Relaxed surfaces of Si2Cu4BeS7 (Cc)

Miller indices refer to the conventional cell with roughly a = 6.3 Å, b = 26.0 Å, c = 6.3 Å, beta = 107.5°. A slab's termination, or an adsorbate's site, needn't be the most stable one. Unless it was free, the lattice is the bulk crystal's, which may come from another functional.

A (010) slab (2 Be, 8 Cu, 14 S and 4 Si atoms), relaxed in r2SCAN:
28
Lattice="6.2108 0 0 -1.8865 5.9363 0 0 0 25.3645" pbc="T T F"
S 3.398 2.234 6.815
S -0.983 5.171 7.299
Cu 2.886 0.247 7.689
Si 4.854 3.192 7.966
Cu 2.571 3.005 8.815
S 0.288 2.203 8.859
Be 0.083 0.105 9.042
S 2.408 5.303 9.196
Cu 5.24 3.053 10.606
S -0.78 5.345 10.76
Si 3.174 0.067 10.935
S 3.142 2.19 10.877
Cu -0.015 0.065 12.635
S 0.001 2.328 12.653
Cu 2.147 3.033 12.729
S 2.163 5.296 12.712
Si -0.875 3.035 14.43
S -0.907 5.159 14.487
S 3.268 2.377 14.605
Cu 3.078 0.084 14.759
S 0.246 2.335 16.168
Be 2.246 3.074 16.323
Cu 0.409 0.037 16.55
S 2.451 5.171 16.506
Si 2.692 0.224 17.399
Cu 5.048 3.215 17.675
S 3.066 2.203 18.065
S -0.651 5.203 18.55

A (130) slab (6 Be, 24 Cu, 42 S and 12 Si atoms), relaxed in r2SCAN with the first 36 atoms held:
84
Lattice="6.2108 0 0 -2.8298 15.6477 0 0 0 29.0477" pbc="T T F"
S 2.471 7.193 11.646
Cu 3.653 14.018 11.571
Cu 2.434 3.011 11.969
S -1.564 11.915 11.951
Cu 4.653 7.668 12.215
S 3.402 1.007 12.425
Cu 0.55 12.417 12.619
S -0.48 5.76 12.782
Cu 5.549 1.454 12.966
S 1.658 10.446 13.118
Be 1.516 6.17 13.304
S -2.402 15.172 13.539
Si 3.751 11.01 13.634
S 2.59 4.446 13.742
Si 2.481 0.033 14.044
S -1.447 9.096 14.053
Si 4.643 4.739 14.396
S 0.739 13.81 14.43
S 5.564 2.881 14.738
Si 0.645 9.38 14.762
S 1.541 7.486 15.016
Be 2.735 14.154 14.998
Cu 1.5 3.23 15.346
S 3.69 12.242 15.371
Cu 3.656 7.935 15.721
S 2.477 1.222 15.79
Cu -0.339 12.607 16.016
S 4.639 5.955 16.124
Cu 4.596 1.748 16.452
S 0.584 10.572 16.527
S 2.76 15.293 16.833
Cu 0.548 6.389 16.85
Cu 2.767 11.046 17.096
S 1.515 4.385 17.306
Cu 1.494 0.147 17.501
S 3.845 9.139 17.663
S 0.202 8.518 7.048
S 2.323 12.99 7.351
S 1.415 2.424 7.904
Cu 1.78 14.944 7.987
S 3.572 7.019 8.23
Cu 2.113 8.76 8.156
Cu -2.013 13.53 8.479
S -0.589 11.765 8.629
Si -0.545 7.656 8.717
S 4.534 1.24 8.845
Be 3.095 2.686 8.907
Si 1.44 12.226 9.12
S 0.451 5.722 9.153
Si 0.411 1.48 9.479
S 2.603 10.415 9.564
Si 2.479 6.051 9.826
S -1.582 15.194 9.86
Be -1.584 10.721 10.081
S 3.466 4.19 10.233
Cu 0.609 15.5 10.366
S -0.665 8.857 10.527
Cu -0.581 4.59 10.812
S 1.534 13.47 10.876
Cu 1.512 9.206 11.124
S 0.324 2.586 11.286
Cu 3.583 5.038 17.957
S -0.255 13.788 17.981
Be -0.387 9.572 18.182
S 4.749 3.039 18.302
Si 1.842 14.311 18.438
S 0.769 7.864 18.612
Si 0.581 3.46 18.948
S 2.862 12.456 18.9
Be 3.725 1.653 19.228
S 1.702 1.571 19.329
Si 2.786 8.291 19.388
Si -1.249 12.695 19.657
Cu -0.165 6.296 19.849
S 3.812 6.44 19.754
S -0.439 10.801 19.939
S 4.7 0.049 20.132
Cu 1.74 11.037 20.137
Cu 2.174 5.324 20.479
Cu -2.062 15.592 20.453
S 0.341 4.338 20.863
S 2.749 9.366 21.133
Cu 0.288 14.691 21.148
S -1.539 13.688 21.52

A (111) slab (6 Be, 24 Cu, 42 S and 12 Si atoms), relaxed in r2SCAN with the first 33 atoms held:
84
Lattice="10.0402 0 0 -2.5157 12.9974 0 0 0 25.1935" pbc="T T F"
S 1.307 10.956 10.527
S 6.277 11.127 10.705
Cu 2.487 12.895 10.853
S 8.813 1.632 11.034
Si 7.534 12.921 10.963
S 3.768 1.75 11.257
Cu 0.097 3.541 11.433
Si 5.086 3.496 11.464
S 3.884 5.213 11.626
S 8.905 5.436 11.658
Cu 5.117 7.095 11.94
Si 0.066 7.129 11.982
S 3.793 9.039 12.091
S -1.253 8.864 12.272
Cu -0.017 10.756 12.402
Si 5.029 10.699 12.5
S -1.198 12.708 12.631
S 3.772 12.494 12.755
Cu 7.602 1.393 12.943
Be 2.55 1.468 12.948
S 6.338 3.24 13.146
S 1.317 3.1 13.316
Cu 2.566 5.013 13.449
Cu 7.586 5.118 13.464
S 1.318 6.905 13.669
S 6.337 6.992 13.871
Cu 2.582 8.735 13.991
Be 7.57 8.661 13.974
S 6.338 10.437 14.162
S 1.268 10.608 14.341
Cu 7.519 12.376 14.488
Si 2.525 12.403 14.598
S 3.805 1.114 14.67
S 3.801 2.278 7.168
S 1.16 11.783 7.204
S -1.056 5.904 7.641
S 3.91 5.968 7.599
S 8.757 2.398 7.662
Si 4.446 0.548 8.075
Cu 4.757 4.005 8.184
S -1.288 9.616 8.309
Si -0.429 4.101 8.455
S 3.638 9.258 8.598
Cu -0.276 7.68 8.721
S 6.375 0.243 8.933
Si -0.066 11.192 8.877
Si 4.585 7.377 8.961
S -1.325 12.994 9.13
Cu 2.699 1.873 9.159
Cu 4.585 11.156 9.227
Be 7.586 1.981 9.292
S 1.402 3.848 9.482
Cu 7.861 5.488 9.598
Cu 2.84 5.749 9.634
S 6.353 3.646 9.701
S 6.4 7.341 9.977
S 1.339 7.488 10.255
Cu 7.687 9.244 10.289
Be 2.492 9.234 10.36
S 8.816 1.248 14.861
Si 0.101 2.965 15.145
S 8.919 4.687 15.235
Cu 5.319 2.984 15.265
S 3.93 4.864 15.361
Cu 0.303 6.482 15.564
Cu 4.6 10.184 15.601
Si 5.17 6.563 15.716
S -1.287 8.545 15.672
S 3.71 8.23 16.029
Cu 2.173 0.804 16.132
Si -0.169 10.279 16.103
Be 7.255 1.379 16.153
S 3.943 12.292 16.178
S -1.391 11.913 16.486
Cu 7.258 4.446 16.72
Cu 2.106 4.813 16.655
S 1.246 2.699 16.856
Be 1.895 7.943 17.109
Cu 8.586 6.713 17.238
S 6.266 2.549 17.268
Cu 2.514 11.233 17.33
S 6.364 6.41 17.443
S 0.901 6.377 17.742
S 1.056 9.75 17.789

A (150) slab (6 Be, 24 Cu, 42 S and 12 Si atoms), relaxed in r2SCAN with the first 34 atoms held:
84
Lattice="6.2108 0 0 1.4945 19.642 0 0 0 27.3415" pbc="T T F"
Be 3.402 4.93 11.467
S 6.65 7.95 11.465
Cu 3.653 16.586 11.727
S 6.783 19.353 11.898
S 5.576 11.326 11.96
Si 2.532 8.401 12.082
Cu 1.225 0.278 12.311
S 4.476 3.369 12.32
Cu 1.548 11.839 12.494
S 4.647 14.644 12.618
S 3.428 6.631 12.798
Si 0.319 3.816 12.88
Cu 6.761 15.296 13.14
S 3.808 18.193 13.346
Cu 5.542 7.24 13.37
S 2.471 9.995 13.496
S 1.239 2.1 13.673
Si 5.862 18.811 13.709
Cu 4.653 10.596 13.929
S 1.658 13.511 14.113
Cu 3.387 2.59 14.176
S 6.526 5.422 14.252
Si 3.751 14.185 14.472
S 6.95 17.096 14.548
Cu 2.434 6.024 14.847
S 5.731 8.889 14.952
Be 2.735 17.57 15.012
S 4.364 0.755 15.105
Be 1.516 9.416 15.356
S 4.764 12.436 15.354
Cu 0.272 1.429 15.615
S 3.402 4.196 15.787
S 3.69 15.811 15.849
Si 6.856 12.887 15.97
S 4.886 19.578 7.188
S 2.461 3.571 7.285
S 2.346 14.548 7.876
Cu 1.827 16.6 8.023
Be 5.056 0.478 8.108
S 1.769 18.687 8.4
Si 3.906 3.662 8.678
S 6.409 10.082 8.684
Cu 4.227 15.34 8.833
S 5.547 2.295 8.886
Si 3.862 19.076 8.931
Cu 1.671 2.862 9.278
S 5.648 13.672 9.424
S 4.237 5.532 9.611
Cu 2.081 10.649 9.717
Si 1.468 14.235 9.789
S 4.667 17.279 9.79
S 3.544 8.98 10.244
Cu 6.841 17.723 10.232
S 2.272 0.958 10.408
Cu 6.217 5.988 10.503
Si 5.622 9.729 10.513
S 2.625 12.59 10.651
Cu 4.417 1.605 10.84
S 1.412 4.364 11.076
Be 4.644 13.048 11.117
S 1.553 15.871 11.182
S 2.666 7.86 16.202
Cu 5.525 4.849 16.29
Cu 5.902 16.231 16.438
S 2.625 19.09 16.426
S 1.462 11.079 16.679
Si 4.698 8.463 16.831
Cu 3.648 11.306 16.887
Cu 4.757 19.626 16.922
S 0.464 3.003 17.237
S 6.705 14.311 17.475
Cu 2.071 15.902 17.484
Si 2.545 3.594 17.644
S 5.738 6.731 17.605
Cu 1.765 6.629 17.801
S 5.652 17.882 17.997
Si 1.556 18.074 18.12
S 4.662 9.919 18.256
Be 5.767 1.644 18.446
S 3.713 1.899 18.418
Cu 4.121 5.856 18.639
Cu 2.217 0.599 19.181
S 2.294 4.974 19.238
S 0.196 0.091 19.628
